Relaxed structures: Fm-3m Xe(110) on Fddd RuAl2(111)

4 cells of Xe(110) on 5 of RuAl2(111), with [1-12] along [2-1-1]; the film is strained by +4.5% and +0.8% in the plane and −0.7% along its normal. The learned potential PET-MAD placed the film on the substrate, for up to three pairs of terminations. DFT then relaxed up to 6 Å on each side of the interface, with the rest of the substrate held and the rest of the film rigid, and the same atoms of each slab alone.

The interface (Al120Ru60Xe36), relaxed in r2SCAN+rVV10:
216
Lattice="5.8172 4.8304 0 -11.4803 9.6608 0 0 0 56" pbc="T T F"
Al -1.94 2.941 6.503
Al 2.683 2.941 6.503
Al -5.368 7.772 6.503
Al -0.745 7.772 6.503
Al -4.174 12.602 6.503
Al -4.057 5.03 7.124
Al 0.566 5.03 7.124
Al 5.189 5.03 7.124
Al -7.486 9.86 7.124
Al -2.863 9.86 7.124
Ru 0.337 2.543 7.552
Ru -7.715 7.374 7.552
Ru -3.092 7.374 7.552
Ru 1.531 7.374 7.552
Ru -6.52 12.204 7.552
Ru -1.945 4.467 8.522
Ru 2.678 4.467 8.522
Ru -9.997 9.298 8.522
Ru -5.374 9.298 8.522
Ru -0.751 9.298 8.522
Al -1.963 1.862 8.773
Al -5.391 6.693 8.773
Al -0.768 6.693 8.773
Al -8.82 11.523 8.773
Al -4.197 11.523 8.773
Al -4.292 3.951 9.627
Al 0.331 3.951 9.627
Al -7.721 8.782 9.627
Al -3.098 8.782 9.627
Al -6.526 13.612 9.627
Al 0.369 1.378 9.997
Al -3.06 6.208 9.997
Al 1.563 6.208 9.997
Al -6.488 11.038 9.997
Al -1.866 11.038 9.997
Al -1.951 3.358 10.898
Al 2.672 3.358 10.898
Al -5.38 8.188 10.898
Al -0.757 8.188 10.898
Al -4.186 13.019 10.898
Ru -5.429 5.637 11.234
Ru -0.806 5.637 11.234
Ru 3.817 5.637 11.234
Ru -8.858 10.467 11.234
Ru -4.235 10.467 11.234
Ru 0.308 2.799 12.128
Ru -7.743 7.629 12.128
Ru -3.121 7.629 12.128
Ru 1.502 7.629 12.128
Ru -6.549 12.46 12.128
Al 0.254 0.249 12.419
Al -3.175 5.08 12.419
Al 1.448 5.08 12.419
Al -6.604 9.91 12.419
Al -1.981 9.91 12.419
Al -2.058 2.241 13.338
Al 2.565 2.241 13.338
Al -5.486 7.071 13.338
Al -0.864 7.071 13.338
Al -4.292 11.902 13.338
Al -0.832 4.5 13.675
Al 3.791 4.501 13.675
Al -8.883 9.331 13.675
Al -4.26 9.331 13.675
Al 0.363 9.331 13.675
Al 0.286 1.661 14.593
Al -3.143 6.492 14.593
Al 1.48 6.492 14.593
Al -6.572 11.322 14.593
Al -1.949 11.322 14.593
Ru -3.198 3.942 14.884
Ru 1.425 3.942 14.884
Ru -6.626 8.773 14.884
Ru -2.003 8.773 14.884
Ru -5.432 13.603 14.884
Ru -5.509 5.934 15.803
Ru -0.886 5.934 15.803
Ru 3.737 5.934 15.803
Ru -8.938 10.764 15.803
Ru -4.315 10.764 15.803
Al -0.94 3.385 16.094
Al 3.682 3.385 16.094
Al -8.992 8.215 16.094
Al -4.369 8.215 16.094
Al 0.254 8.215 16.094
Al 0.177 0.545 17.012
Al -3.252 5.376 17.012
Al 1.371 5.376 17.012
Al -6.681 10.206 17.012
Al -2.058 10.206 17.012
Al -3.22 2.805 17.349
Al 1.403 2.805 17.349
Al -6.649 7.636 17.349
Al -2.026 7.636 17.349
Al -5.455 12.466 17.349
Al -5.532 4.796 18.268
Al -0.909 4.796 18.268
Al 3.714 4.796 18.268
Al -8.96 9.627 18.268
Al -4.337 9.627 18.268
Ru -0.963 2.247 18.559
Ru -4.392 7.077 18.559
Ru 0.231 7.078 18.559
Ru -7.82 11.908 18.559
Ru -3.198 11.908 18.559
Ru -3.275 4.239 19.478
Ru 1.348 4.239 19.478
Ru -6.703 9.069 19.478
Ru -2.08 9.069 19.478
Ru -5.509 13.899 19.478
Al 1.294 1.689 19.769
Al -6.758 6.519 19.769
Al -2.135 6.519 19.769
Al 2.488 6.52 19.769
Al -5.563 11.35 19.769
Al -1.018 3.68 20.687
Al 3.605 3.68 20.687
Al -9.069 8.511 20.687
Al -4.446 8.511 20.687
Al 0.177 8.511 20.687
Al -0.986 1.11 21.024
Al -4.414 5.94 21.024
Al 0.209 5.94 21.024
Al -7.843 10.771 21.024
Al -3.22 10.771 21.024
Al -3.297 3.101 21.943
Al 1.326 3.101 21.943
Al -6.726 7.931 21.943
Al -2.103 7.931 21.943
Al -5.532 12.762 21.943
Ru -2.157 5.382 22.234
Ru 2.465 5.382 22.234
Ru -10.209 10.213 22.234
Ru -5.586 10.213 22.234
Ru -0.963 10.213 22.234
Ru -1.033 2.554 23.137
Ru -4.462 7.384 23.138
Ru 0.161 7.384 23.138
Ru -7.89 12.214 23.138
Ru -3.267 12.214 23.138
Al -4.512 4.833 23.468
Al 0.112 4.834 23.468
Al 4.734 4.833 23.467
Al -7.94 9.664 23.468
Al -3.318 9.664 23.468
Al 1.212 1.983 24.361
Al -6.841 6.813 24.362
Al -2.218 6.813 24.362
Al 2.405 6.813 24.362
Al -5.645 11.643 24.362
Al -2.162 4.226 24.733
Al 2.461 4.226 24.735
Al -10.213 9.056 24.733
Al -5.591 9.056 24.736
Al -0.968 9.057 24.736
Al -1.079 1.531 25.581
Al -4.509 6.361 25.584
Al 0.114 6.362 25.583
Al -7.936 11.192 25.583
Al -3.312 11.189 25.586
Ru 0.112 3.746 25.871
Ru -7.941 8.577 25.873
Ru -3.318 8.575 25.873
Ru 1.306 8.577 25.872
Ru -6.745 13.407 25.872
Ru -2.171 5.688 26.788
Ru 2.452 5.687 26.787
Ru -10.223 10.519 26.787
Ru -5.6 10.518 26.789
Ru -0.978 10.519 26.791
Al -2.399 3.197 27.234
Al 2.222 3.197 27.239
Al -5.83 8.027 27.241
Al -1.208 8.028 27.239
Al -4.636 12.857 27.233
Al -4.5 5.322 27.877
Al 0.123 5.318 27.873
Al 4.745 5.325 27.874
Al -3.31 10.144 27.879
Al -7.929 10.153 27.875
Xe -3.207 7.612 31.707
Xe -7.515 8.848 31.826
Xe -0.393 0.396 31.913
Xe 1.154 6.337 31.934
Xe 2.563 2.754 34.13
Xe -1.802 4.006 34.12
Xe -6.12 5.203 34.051
Xe -4.594 11.191 34.068
Xe -3.194 7.602 36.24
Xe -7.5 8.782 36.243
Xe -0.357 0.346 36.303
Xe 1.12 6.41 36.299
Xe 2.545 2.778 38.413
Xe -1.78 3.985 38.413
Xe -6.104 5.193 38.413
Xe -4.611 11.231 38.413
Xe -0.364 0.362 40.562
Xe 1.129 6.401 40.562
Xe -3.195 7.608 40.562
Xe -7.52 8.816 40.562
Xe 2.545 2.778 42.711
Xe -1.78 3.985 42.711
Xe -6.104 5.193 42.711
Xe -4.611 11.231 42.711
Xe -0.342 0.345 44.925
Xe 1.15 6.383 44.925
Xe -3.174 7.591 44.925
Xe -7.498 8.799 44.925
Xe 2.555 2.761 47.102
Xe -1.769 3.968 47.102
Xe -6.094 5.176 47.102
Xe -4.601 11.214 47.102
Xe -0.351 0.351 49.31
Xe 1.142 6.389 49.31
Xe -3.182 7.597 49.31
Xe -7.507 8.805 49.31

The strained slab of Fm-3m Xe(110) alone (Xe36), relaxed in r2SCAN+rVV10:
36
Lattice="5.8172 4.8304 0 -11.4803 9.6608 0 0 0 30.72" pbc="T T F"
Xe -0.444 0.38 6.622
Xe 1.067 6.421 6.599
Xe -3.268 7.613 6.622
Xe -7.599 8.846 6.636
Xe 2.46 2.794 8.825
Xe -1.856 4.011 8.826
Xe -6.187 5.211 8.841
Xe -4.679 11.253 8.835
Xe -0.42 0.381 11.016
Xe 1.086 6.406 10.998
Xe -3.251 7.614 11.012
Xe -7.577 8.844 11.027
Xe 2.547 2.773 13.224
Xe -1.778 3.98 13.224
Xe -6.102 5.188 13.224
Xe -4.609 11.226 13.224
Xe -0.362 0.357 15.373
Xe 1.131 6.395 15.373
Xe -3.193 7.603 15.373
Xe -7.518 8.811 15.373
Xe 2.547 2.773 17.523
Xe -1.778 3.98 17.523
Xe -6.102 5.188 17.523
Xe -4.609 11.226 17.523
Xe -0.341 0.34 19.737
Xe 1.152 6.378 19.737
Xe -3.172 7.586 19.737
Xe -7.496 8.793 19.737
Xe 2.557 2.756 21.913
Xe -1.768 3.963 21.913
Xe -6.092 5.171 21.913
Xe -4.599 11.209 21.913
Xe -0.349 0.346 24.121
Xe 1.144 6.384 24.121
Xe -3.181 7.592 24.121
Xe -7.505 8.8 24.121
